Relaxed crystal structures

Ti3Ru5B2 (P4/mbm), relaxed in r2SCAN:
{"group": "P4/mbm", "cell": {"a": 9.186, "c": 3}, "sites": [["Ti", "2a", 0, 0, 0], ["Ti", "4g", 0.1752, 0.6752, 0], ["Ru", "2c", 0, 0.5, 0.5], ["Ru", "8j", 0.0733, 0.214, 0.5], ["B", "4g", 0.6242, 0.1242, 0]]}

RhIrB2 (P-6m2), relaxed in r2SCAN:
{"group": "P-6m2", "cell": {"a": 3.409, "c": 4.09}, "sites": [["Rh", "1c", "1/3", "2/3", 0], ["Ir", "1f", "2/3", "1/3", 0.5], ["B", "2g", 0, 0, 0.2573]]}

Ti3Rh5B2 (P4/mbm), relaxed in r2SCAN:
{"group": "P4/mbm", "cell": {"a": 9.052, "c": 3.131}, "sites": [["Ti", "2a", 0, 0, 0], ["Ti", "4g", 0.1748, 0.6748, 0], ["Rh", "2c", 0, 0.5, 0.5], ["Rh", "8j", 0.0721, 0.2157, 0.5], ["B", "4g", 0.6232, 0.1232, 0]]}

Zr2Rh6B (Fm-3m), relaxed in r2SCAN:
{"group": "Fm-3m", "cell": {"a": 8.015}, "sites": [["Zr", "8c", 0.25, 0.25, 0.25], ["Rh", "24e", 0.2571, 0, 0], ["B", "4a", 0, 0, 0]]}

Zr2RuRh5B (I4mm), relaxed in r2SCAN:
{"group": "I4mm", "cell": {"a": 5.651, "c": 8.059}, "sites": [["Zr", "4b", 0, 0.5, 0.25], ["Ru", "2a", 0, 0, 0.2572], ["Rh", "2a", 0, 0, 0.744], ["Rh", "8c", 0.2578, 0.2578, 0.0001], ["B", "2a", 0, 0, 0.0018]]}

Zr2Rh5PtB (I4mm), relaxed in r2SCAN:
{"group": "I4mm", "cell": {"a": 5.709, "c": 7.997}, "sites": [["Zr", "4b", 0, 0.5, 0.25], ["Pt", "2a", 0, 0, 0.2576], ["Rh", "2a", 0, 0, 0.7404], ["Rh", "8c", 0.256, 0.256, 0.0001], ["B", "2a", 0, 0, -0.0057]]}

Hf2Rh5PtB (I4mm), relaxed in r2SCAN:
{"group": "I4mm", "cell": {"a": 5.687, "c": 7.975}, "sites": [["Hf", "4b", 0, 0.5, 0.25], ["Pt", "2a", 0, 0, 0.2575], ["Rh", "2a", 0, 0, 0.7406], ["Rh", "8c", 0.2558, 0.2558, 0.0001], ["B", "2a", 0, 0, -0.006]]}

Hf2Rh5PtB (P4/mmm), relaxed in r2SCAN:
{"group": "P4/mmm", "cell": {"a": 5.639, "c": 4.063}, "sites": [["Hf", "2f", 0, 0.5, 0], ["Rh", "1a", 0, 0, 0], ["Pt", "1c", 0.5, 0.5, 0], ["Rh", "4k", 0.2567, 0.2567, 0.5], ["B", "1b", 0, 0, 0.5]]}

Hf2Rh5PtB (Cm), relaxed in r2SCAN:
{"group": "Cm", "cell": {"a": 9.756, "b": 5.686, "c": 4.694, "beta": 90.28}, "sites": [["Hf", "2a", 0.3333, 0, 0.25], ["Hf", "2a", 0.661, 0, 0.793], ["Pt", "2a", 0.8277, 0, 0.2874], ["Rh", "4b", 0.083, 0.2511, 0.282], ["Rh", "2a", 0.1669, 0, 0.7624], ["Rh", "4b", 0.914, 0.2546, 0.7651], ["B", "2a", 0, 0, 0.0188]]}
